Relaxed surfaces of Ga2BiSb (I-42d)

Miller indices refer to the conventional cell with roughly a = 6.2 Å, c = 12.4 Å. A slab's termination, or an adsorbate's site, needn't be the most stable one. Unless it was free, the lattice is the bulk crystal's, which may come from another functional.

A (102) slab (10 Bi, 20 Ga and 10 Sb atoms), relaxed in PBEsol:
40
Lattice="6.2212 0 0 0 17.5856 0 0 0 23.3454" pbc="T T F"
Bi 0.121 0.002 6.988
Sb 0.07 8.793 7.041
Bi 0.09 13.171 6.973
Sb 0.102 4.413 7.059
Ga 5.019 2.242 7.784
Ga 5.051 6.593 7.806
Ga 5.006 10.949 7.835
Ga 4.979 15.39 7.811
Ga 1.306 4.402 9.438
Ga 1.378 8.851 9.363
Ga 1.445 13.175 9.365
Ga 1.375 17.518 9.434
Bi 2.937 2.194 9.493
Bi 2.944 6.602 9.488
Sb 2.964 10.987 9.489
Sb 2.959 15.371 9.488
Ga 4.543 15.406 11.634
Sb 6.098 17.573 11.649
Ga 4.6 2.193 11.673
Sb 6.098 4.398 11.696
Ga 4.543 6.565 11.711
Bi 6.138 8.794 11.692
Ga 4.49 10.986 11.673
Bi 6.138 13.177 11.653
Bi 2.937 2.192 13.852
Ga 1.375 4.453 13.911
Sb 2.959 6.6 13.857
Sb 2.964 10.984 13.856
Bi 2.944 15.369 13.857
Ga 1.306 17.569 13.908
Ga 1.445 8.796 13.98
Ga 1.378 13.12 13.982
Ga 4.979 6.581 15.534
Ga 5.006 11.022 15.51
Ga 5.051 15.378 15.54
Ga 5.019 2.144 15.561
Sb 0.07 13.178 16.304
Sb 0.102 17.558 16.286
Bi 0.121 4.384 16.357
Bi 0.09 8.801 16.372

A (110) slab (6 Bi, 12 Ga and 6 Sb atoms), relaxed in PBEsol:
24
Lattice="7.6132 0 0 -2.5295 7.1808 0 0 0 25.5504" pbc="T T F"
Sb -1.222 3.543 7.022
Bi 1.378 7.122 6.957
Ga 4.104 2.509 7.846
Ga -0.97 6.048 7.812
Ga -0.078 2.8 9.308
Ga 2.384 6.334 9.389
Sb 2.434 3.666 9.518
Bi 7.5 0.07 9.563
Sb 3.733 0.057 11.606
Bi 6.285 3.641 11.616
Ga 3.705 2.719 11.675
Ga -1.306 6.374 11.797
Ga 2.5 6.374 13.753
Sb 7.54 0.057 13.944
Ga -0.101 2.719 13.876
Bi 2.479 3.641 13.935
Bi 3.694 0.07 15.987
Sb 6.241 3.666 16.032
Ga 3.729 2.8 16.243
Ga -1.422 6.334 16.161
Ga 0.298 2.509 17.704
Ga 2.837 6.048 17.738
Sb 2.585 3.543 18.529
Bi -2.428 7.122 18.593

A (116) slab (12 Bi, 24 Ga and 12 Sb atoms), relaxed in PBEsol with the first 16 atoms held:
48
Lattice="8.7982 0 0 0 14.5869 0 0 0 24.3177" pbc="T T F"
Sb 2.2 1.98 10.978
Bi 6.599 1.98 10.978
Sb 0 9.274 10.978
Bi 4.399 9.274 10.978
Ga 6.552 4.674 11.427
Ga 4.445 11.967 11.427
Ga 2.246 4.59 11.466
Ga 8.752 11.884 11.466
Bi 0 5.294 12.852
Sb 4.399 5.294 12.852
Bi 2.2 12.587 12.852
Sb 6.599 12.587 12.852
Ga 6.645 0.61 13.34
Ga 2.153 0.694 13.3
Ga 4.353 7.904 13.34
Ga 0.046 7.987 13.3
Bi 5.14 2.522 6.999
Bi 5.858 9.815 6.999
Sb 8.124 2.561 7.064
Sb 2.874 9.854 7.064
Ga 8.642 4.827 8.23
Ga 4.54 4.866 8.169
Ga 2.356 12.121 8.23
Ga 6.457 12.16 8.169
Bi 2.196 5.976 9.052
Bi 0.004 13.27 9.052
Sb 6.589 6.165 9.181
Sb 4.409 13.458 9.181
Ga 0.002 1.529 9.457
Ga 4.39 1.553 9.494
Ga 2.197 8.822 9.457
Ga 6.608 8.846 9.494
Sb 8.79 1.332 14.677
Bi 4.422 1.444 14.679
Sb 2.207 8.625 14.677
Bi 6.576 8.738 14.679
Ga 0.009 3.935 15.331
Ga 4.436 4.189 15.281
Ga 2.191 11.228 15.331
Ga 6.562 11.483 15.281
Ga 1.236 6.684 16.221
Ga 7.531 6.691 16.179
Ga 0.963 13.977 16.221
Ga 3.466 13.985 16.179
Sb 6.599 4.36 16.808
Sb 4.399 11.654 16.808
Bi 2.258 4.322 16.923
Bi 8.74 11.616 16.923

A (312) slab (12 Bi, 24 Ga and 12 Sb atoms), relaxed in PBEsol with the first 16 atoms held:
48
Lattice="7.6132 0 0 -2.5543 16.8422 0 0 0 24.366" pbc="T T F"
Bi 5.071 0.764 10.981
Bi 6.336 4.974 10.981
Sb -0.012 9.185 10.981
Sb 1.252 13.395 10.981
Ga 2.506 1.585 11.43
Ga -1.26 14.153 11.391
Ga 3.771 5.747 11.509
Ga 5.089 9.894 11.47
Sb 2.529 3.825 12.857
Sb 3.794 8.036 12.857
Bi 5.059 12.246 12.857
Bi -1.29 16.457 12.857
Ga 0.017 4.534 13.345
Ga 1.282 8.793 13.266
Ga 2.493 13.068 13.306
Ga 6.312 0.388 13.385
Sb 6.187 6.527 7.042
Bi 0.318 12.092 7.004
Bi 1.161 15.023 6.99
Sb 5.367 3.737 7.074
Ga 3.024 3.783 8.234
Ga 4.183 7.76 8.169
Ga 5.532 12.267 8.187
Ga -0.906 16.221 8.224
Sb 1.298 1.904 9.034
Bi 3.788 10.328 9.051
Bi 2.269 6.179 9.216
Sb 4.87 14.609 9.177
Ga 6.286 2.746 9.415
Ga -0.375 7.004 9.471
Ga 1.08 11.195 9.52
Ga 2.273 15.301 9.501
Sb 6.286 2.671 14.683
Bi -0.149 6.947 14.688
Bi 1.215 11.098 14.695
Sb 2.41 15.353 14.677
Ga 3.781 3.469 15.237
Ga 4.826 7.764 15.298
Ga -0.132 16.08 15.329
Ga -1.32 11.911 15.357
Ga 0.783 3.048 16.249
Ga 4.038 13.934 16.199
Ga 1.491 5.466 16.257
Ga 3.394 11.505 16.275
Sb 5.322 9.878 16.834
Bi 2.826 1.45 16.886
Bi 4.079 5.675 16.891
Sb -1.08 14.124 16.851

A (101) slab (12 Bi, 24 Ga and 12 Sb atoms), relaxed in PBEsol with the first 22 atoms held:
48
Lattice="6.2212 0 0 0 13.8976 0 0 0 31.1493" pbc="T T F"
Ga 1.555 6.278 12.039
Ga 4.666 13.227 12.039
Bi 3.111 4.164 12.793
Bi 0 11.113 12.793
Ga 1.49 2.079 13.488
Ga 4.6 9.027 13.488
Bi 0 6.942 14.184
Bi 3.111 13.891 14.184
Ga 4.666 4.827 14.938
Ga 1.555 11.776 14.938
Sb 0 2.771 15.575
Sb 3.111 9.72 15.575
Ga 4.731 0.686 16.27
Ga 1.621 7.635 16.27
Sb 3.111 5.55 16.965
Sb 0 12.498 16.965
Ga 1.555 3.494 17.602
Ga 4.666 10.442 17.602
Bi 3.111 1.379 18.356
Bi 0 8.328 18.356
Ga 4.6 6.242 19.052
Ga 1.49 13.191 19.052
Bi 5.765 0.582 7.403
Bi 3.525 2.506 8.329
Bi 0.148 9.755 8.305
Ga 5.029 12.138 8.553
Ga 1.562 0.802 9.325
Ga 3.142 5.412 9.293
Ga 5.091 7.786 9.717
Sb 0.191 5.466 9.862
Sb 2.943 12.524 10.089
Ga 1.508 10.352 10.628
Ga 4.753 3.443 10.672
Sb 0.036 1.399 11.428
Sb 3.102 8.339 11.396
Bi 3.164 11.096 19.722
Bi 6.203 4.149 19.761
Ga 1.605 9.007 20.506
Ga 4.55 2.096 20.577
Sb 6.045 13.859 21.061
Sb 3.316 7.02 21.283
Ga 2.03 4.686 21.488
Ga 4.745 11.663 21.9
Ga 0.029 7.14 22.051
Ga 1.932 0.38 22.561
Sb 3.224 2.699 22.812
Sb 0.482 10.013 22.767
Bi 2.639 11.914 23.732

A (100) slab (8 Bi, 16 Ga and 8 Sb atoms), relaxed in PBEsol with the first 12 atoms held:
32
Lattice="6.2212 0 0 0 12.4273 0 0 0 26.968" pbc="T T F"
Sb 3.111 0 11.896
Sb 0 3.107 11.896
Bi 3.111 6.214 11.896
Bi 0 9.32 11.896
Ga 4.666 1.553 13.386
Ga 1.49 4.66 13.451
Ga 4.666 7.767 13.517
Ga 1.621 10.874 13.451
Bi 0 0 15.007
Bi 3.111 3.107 15.007
Sb 0 6.214 15.007
Sb 3.111 9.32 15.007
Bi 5.948 0.289 8.649
Bi 3.383 2.818 8.649
Ga 1.543 4.683 8.645
Ga 1.568 10.851 8.645
Sb 5.958 6.463 8.684
Sb 3.374 9.071 8.684
Ga 1.555 7.767 10.249
Ga 4.721 4.648 10.313
Ga 4.611 10.886 10.313
Ga 1.555 1.553 10.377
Ga 1.555 7.767 16.528
Ga 4.72 4.682 16.591
Ga 4.612 10.852 16.591
Ga 1.555 1.553 16.651
Ga 4.666 1.553 18.199
Sb 0.237 3.353 18.227
Bi 2.807 5.92 18.242
Bi 0.304 9.615 18.242
Sb 2.874 12.181 18.227
Ga 4.666 7.767 18.301

A (112) slab (6 Bi, 12 Ga and 6 Sb atoms), relaxed in PBEsol with the first 12 atoms held:
24
Lattice="7.6132 0 0 0 8.7982 0 0 0 25.2311" pbc="T T F"
Ga 0.024 4.353 10.82
Ga 3.83 6.645 10.82
Ga 7.583 0.046 10.896
Ga 3.777 2.153 10.896
Sb 5.071 0 11.756
Sb 1.265 2.2 11.756
Bi 5.071 4.399 11.756
Bi 1.265 6.599 11.756
Ga 1.288 2.246 14.411
Ga 5.095 8.752 14.411
Ga 5.041 4.445 14.486
Ga 1.235 6.552 14.486
Ga 2.492 0.123 8.088
Bi 7.382 0.38 8.126
Bi 4.214 2.229 8.135
Sb 7.433 4.086 8.14
Ga 2.462 4.321 8.122
Sb 3.837 6.613 8.113
Ga 6.563 6.582 8.099
Sb 6.353 6.59 15.444
Bi 6.326 2.19 15.52
Sb 2.512 4.416 15.452
Bi 2.532 8.777 15.533
Ga 1.177 6.501 17.21
